Relaxed structures: P63/mmc SrIn2P2(10-10) on Pm-3m BaSnO3(110)

1 cell of SrIn2P2(10-10) on 3 of BaSnO3(110), with [1-210] along [001]; the film is strained by +0.4% and −2.2% in the plane and +0.5% along its normal. The learned potential PET-MAD placed the film on the substrate, for up to three pairs of terminations. DFT then relaxed up to 6 Å on each side of the interface, with the rest of the substrate held and the rest of the film rigid, and the same atoms of each slab alone.

The interface (21 Ba, 28 In, 63 O, 28 P, 21 Sn and 14 Sr atoms), relaxed in r2SCAN+rVV10:
175
Lattice="4.1233 0 0 0 17.4936 0 0 0 60.48" pbc="T T F"
O 2.063 4.47 6.993
O 2.063 10.302 6.993
O 2.063 16.133 6.993
Ba 0.001 5.684 8.001
Ba 0.001 11.515 8.001
Ba 0.001 17.346 8.001
O 0.001 2.621 8.145
O 0.001 8.452 8.145
O 0.001 14.284 8.145
Sn 2.063 2.974 8.242
Sn 2.063 8.805 8.242
Sn 2.063 14.636 8.242
O 2.062 1.304 9.44
O 2.062 7.136 9.44
O 2.062 12.967 9.44
O 2.058 4.23 9.813
O 2.058 10.061 9.813
O 2.058 15.892 9.813
O 4.123 0.017 11.072
Ba 4.121 2.889 11.123
Sn 2.061 5.826 11.076
O 4.123 5.848 11.072
Ba 4.121 8.72 11.123
Sn 2.061 11.657 11.076
O 4.123 11.679 11.072
Ba 4.121 14.551 11.123
Sn 2.061 17.488 11.076
O 2.062 1.458 12.545
O 2.062 4.373 12.545
O 2.062 7.289 12.545
O 2.062 10.205 12.545
O 2.062 13.12 12.545
O 2.062 16.036 12.545
Ba 0 0 14.003
O 0 2.916 14.003
Sn 2.062 2.916 14.003
Ba 0 5.831 14.003
O 0 8.747 14.003
Sn 2.062 8.747 14.003
Ba 0 11.662 14.003
O 0 14.578 14.003
Sn 2.062 14.578 14.003
O 2.062 1.458 15.461
O 2.062 4.373 15.461
O 2.062 7.289 15.461
O 2.062 10.205 15.461
O 2.062 13.12 15.461
O 2.062 16.036 15.461
O 0 0 16.918
Sn 2.062 0 16.918
Ba 0 2.916 16.918
O 0 5.831 16.918
Sn 2.062 5.831 16.918
Ba 0 8.747 16.918
O 0 11.662 16.918
Sn 2.062 11.662 16.918
Ba 0 14.578 16.918
O 2.062 1.458 18.376
O 2.062 4.373 18.376
O 2.062 7.289 18.376
O 2.062 10.205 18.376
O 2.062 13.12 18.376
O 2.062 16.036 18.376
Ba 0 0 19.834
O 0 2.916 19.834
Sn 2.062 2.916 19.834
Ba 0 5.831 19.834
O 0 8.747 19.834
Sn 2.062 8.747 19.834
Ba 0 11.662 19.834
O 0 14.578 19.834
Sn 2.062 14.578 19.834
O 2.062 1.458 21.292
O 2.062 4.373 21.292
O 2.062 7.289 21.292
O 2.062 10.205 21.292
O 2.062 13.12 21.292
O 2.062 16.036 21.292
Sn 2.062 5.799 22.728
O 0 5.891 22.711
Ba 0 8.705 22.701
Ba 0 14.601 22.73
Sn 2.061 0.008 22.763
Ba 0 2.886 22.779
O 0 11.682 22.796
Sn 2.062 11.673 22.761
O 0 17.437 22.763
O 2.061 4.281 24.052
O 2.061 15.92 24.119
O 2.062 7.274 24.231
O 2.062 10.22 24.198
O 2.061 1.308 24.32
O 2.061 12.97 24.433
O 4.123 2.917 25.477
Ba 0 5.777 25.559
O 0 8.607 25.562
Sn 2.062 8.766 25.585
Sn 2.061 14.639 25.638
Sn 2.061 2.999 25.736
Ba 0 11.513 25.749
Ba 4.122 0.075 25.794
O 4.123 14.268 25.752
O 2.061 4.862 26.671
O 2.061 15.981 27.067
O 2.062 9.954 27.153
In 2.057 2.091 28.451
In 2.062 4.943 28.757
P 0 6.461 29.157
P 4.119 0.833 29.275
Sr 2.062 8.884 29.347
Sr 2.056 16.052 29.445
P 0.001 10.079 31.263
P 4.117 14.73 31.279
In 4.115 2.308 31.419
In 0.002 5.138 31.427
In 2.063 11.002 32.453
In 2.055 13.83 32.479
P 2.053 1.263 32.586
P 2.064 6.135 32.603
Sr 0.003 8.106 33.588
Sr 4.114 16.764 33.569
In 2.046 2.327 34.913
In 2.071 5.044 34.916
P 2.064 9.95 34.913
P 2.053 14.915 34.919
P 4.108 1.203 36.107
P 0.009 6.168 36.107
In 0 11.074 36.107
In 4.117 13.791 36.11
Sr 2.067 8.058 37.298
Sr 2.05 16.806 37.301
In 4.108 2.327 38.489
In 0.009 5.044 38.491
P 0.002 9.95 38.489
P 4.115 14.915 38.495
P 2.047 1.203 39.683
P 2.07 6.168 39.683
In 2.062 11.074 39.682
In 2.056 13.791 39.686
Sr 0.005 8.058 40.874
Sr 4.112 16.806 40.877
In 2.046 2.327 42.065
In 2.071 5.044 42.067
P 2.064 9.95 42.065
P 2.053 14.915 42.071
P 4.108 1.203 43.259
P 0.009 6.168 43.259
In 0 11.074 43.258
In 4.117 13.791 43.262
Sr 2.067 8.058 44.449
Sr 2.05 16.806 44.453
In 4.108 2.327 45.641
In 0.009 5.044 45.643
P 0.002 9.95 45.641
P 4.115 14.915 45.647
P 2.047 1.203 46.834
P 2.07 6.168 46.835
In 2.062 11.074 46.834
In 2.056 13.791 46.838
Sr 0.003 7.998 48.04
Sr 4.112 16.865 48.04
P 2.06 9.961 49.241
P 2.054 14.912 49.247
In 2.051 2.326 49.277
In 2.063 5.055 49.28
P 4.114 1.232 50.415
P 0.001 6.144 50.417
In 4.121 11.051 50.402
In 4.117 13.833 50.414
Sr 2.062 7.831 51.571
Sr 2.053 17.038 51.575
P 4.121 9.766 52.828
P 4.12 15.119 52.847
In 2.059 11.065 53.494
In 2.058 13.819 53.518

The strained slab of P63/mmc SrIn2P2(10-10) alone (28 In, 28 P and 14 Sr atoms), relaxed in r2SCAN+rVV10:
70
Lattice="4.1233 0 0 0 17.4936 0 0 0 38.4" pbc="T T F"
In 2.053 2.287 6.711
In 2.061 4.998 6.697
P 4.115 0.931 7.192
P 4.122 6.35 7.194
Sr 2.061 8.275 8.493
Sr 2.054 16.5 8.495
In 4.114 2.241 9.642
In 0.001 5.04 9.64
P 0 9.945 9.656
P 4.116 14.83 9.659
P 2.052 1.16 10.804
P 2.064 6.12 10.804
In 2.062 11.013 10.813
In 2.054 13.761 10.815
Sr 0.002 8.081 12.031
Sr 4.114 16.691 12.034
In 2.046 2.281 13.239
In 2.071 4.997 13.241
P 2.064 9.903 13.239
P 2.053 14.868 13.245
P 4.108 1.156 14.433
P 0.008 6.121 14.433
In 0 11.028 14.432
In 4.117 13.744 14.436
Sr 2.067 8.011 15.623
Sr 2.05 16.76 15.627
In 4.107 2.281 16.815
In 0.009 4.997 16.817
P 0.002 9.903 16.814
P 4.114 14.868 16.821
P 2.046 1.156 18.009
P 2.07 6.121 18.009
In 2.061 11.028 18.008
In 2.055 13.744 18.012
Sr 0.005 8.011 19.199
Sr 4.112 16.76 19.202
In 2.046 2.281 20.391
In 2.071 4.997 20.393
P 2.064 9.903 20.39
P 2.053 14.868 20.396
P 4.108 1.156 21.584
P 0.008 6.121 21.585
In 0 11.028 21.584
In 4.117 13.744 21.588
Sr 2.067 8.011 22.775
Sr 2.05 16.76 22.778
In 4.107 2.281 23.967
In 0.009 4.997 23.969
P 0.002 9.903 23.966
P 4.114 14.868 23.972
P 2.046 1.156 25.16
P 2.07 6.121 25.161
In 2.061 11.028 25.16
In 2.055 13.744 25.164
Sr 0.002 7.952 26.365
Sr 4.111 16.819 26.366
In 2.051 2.279 27.603
In 2.063 5.009 27.605
P 2.06 9.915 27.567
P 2.054 14.866 27.573
P 4.114 1.185 28.74
P 0.001 6.097 28.742
In 4.12 11.005 28.728
In 4.117 13.786 28.74
Sr 2.061 7.785 29.897
Sr 2.053 16.991 29.901
P 4.121 9.72 31.154
P 4.119 15.072 31.173
In 2.059 11.018 31.819
In 2.058 13.772 31.844
